Relaxed point defects in NpAl2 (Fd-3m)

Each is one defect in a periodic cell, named by the atoms that it adds and removes. Nearby atoms may have rearranged, and its site needn't be the most stable one. Unless it was free, the lattice is the bulk crystal's, which may come from another functional.

One interstitial H atom (Al8HNp4, net moment 0.1 μB), relaxed in r2SCAN with the lattice free:
13
Lattice="0.0255 3.9399 3.9317 -0.0158 3.969 -3.9571 -7.9143 -0.0098 -0.0379" pbc="T T T"
Al -1.985 4.001 -2.11
Np -4.93 2.994 -1.129
Al -2.031 1.952 -0.151
Al -7.883 4.017 -0.173
Al -5.938 5.957 -0.147
Np -6.91 0.975 0.846
H -1.469 3.468 0.826
Np -3.009 4.967 0.835
Al -3.99 1.983 1.831
Al -5.96 3.961 1.838
Al 0.008 5.964 1.884
Np -0.959 2.942 2.838
Al -3.966 3.948 3.809
